Relaxed surfaces of Hf5N4 (I4/m)

Miller indices refer to the conventional cell with roughly a = 7.2 Å, c = 4.5 Å. A slab's termination, or an adsorbate's site, needn't be the most stable one. Unless it was free, the lattice is the bulk crystal's, which may come from another functional.

A (001) slab (25 Hf and 20 N atoms), relaxed in r2SCAN:
45
Lattice="7.1075 0 0 0 7.1075 0 0 0 24.1577" pbc="T T F"
N 4.283 1.392 7.427
N 1.392 2.825 7.427
N 5.716 4.283 7.427
N 2.825 5.716 7.427
Hf 2.212 0.778 7.626
Hf 6.329 2.212 7.626
Hf 3.554 3.554 7.56
Hf 0.778 4.896 7.626
Hf 4.896 6.329 7.626
Hf 0 0 9.78
N 2.142 0.684 9.806
Hf 4.258 1.432 9.812
N 6.423 2.142 9.806
Hf 1.432 2.85 9.812
Hf 5.675 4.258 9.812
N 0.684 4.966 9.806
Hf 2.85 5.675 9.812
N 4.966 6.423 9.806
Hf 2.185 0.76 12.079
N 4.282 1.377 12.079
Hf 6.347 2.185 12.079
N 1.377 2.825 12.079
Hf 3.554 3.554 12.079
N 5.73 4.282 12.079
Hf 0.76 4.922 12.079
N 2.825 5.73 12.079
Hf 4.922 6.347 12.079
Hf 4.258 1.432 14.346
Hf 1.432 2.85 14.346
Hf 5.675 4.258 14.346
Hf 2.85 5.675 14.346
Hf 0 0 14.377
N 2.142 0.684 14.352
N 6.423 2.142 14.352
N 0.684 4.966 14.352
N 4.966 6.423 14.352
Hf 2.212 0.778 16.532
Hf 6.329 2.212 16.532
Hf 0.778 4.896 16.532
Hf 4.896 6.329 16.532
Hf 3.554 3.554 16.598
N 4.283 1.392 16.731
N 1.392 2.825 16.731
N 5.716 4.283 16.731
N 2.825 5.716 16.731

A (130) slab (25 Hf and 20 N atoms), relaxed in r2SCAN:
45
Lattice="4.5789 0 0 2.2894 11.2379 0 0 0 24.0704" pbc="T T F"
N 2.29 0.017 7.393
N 2.289 9 7.413
N 4.579 2.262 7.47
N 2.289 4.496 7.462
Hf 4.579 0.01 7.6
Hf 4.579 4.414 7.615
Hf 2.289 6.768 7.604
Hf 4.579 9.12 7.634
Hf 2.289 2.214 7.66
Hf 2.289 0.015 9.8
N 2.29 2.257 9.789
Hf 4.579 2.261 9.827
Hf 2.289 4.503 9.758
N 4.579 4.473 9.752
Hf 4.579 6.727 9.804
N 2.289 6.77 9.768
Hf 2.289 9.006 9.772
N 4.579 8.977 9.781
Hf 4.579 9.011 11.944
Hf 2.289 2.232 12.039
Hf 4.579 4.495 12.035
Hf 2.289 6.758 12.031
N 4.579 6.778 12.011
N 2.289 8.972 12.013
N 2.289 0.018 12.058
N 4.579 2.212 12.059
Hf 2.289 11.217 12.126
Hf 4.579 6.73 14.243
N 4.579 0.014 14.289
N 2.29 2.221 14.302
Hf 4.579 2.264 14.266
Hf 2.29 4.487 14.312
N 4.579 4.517 14.319
N 2.289 6.734 14.282
Hf 2.29 8.976 14.27
Hf 4.579 11.222 14.298
Hf 2.289 6.776 16.411
Hf 2.29 11.108 16.437
Hf 2.289 2.222 16.467
Hf 4.579 4.576 16.455
Hf 4.579 8.98 16.471
N 2.29 4.494 16.609
N 4.579 6.728 16.601
N 2.289 8.974 16.678
N 4.579 11.228 16.657
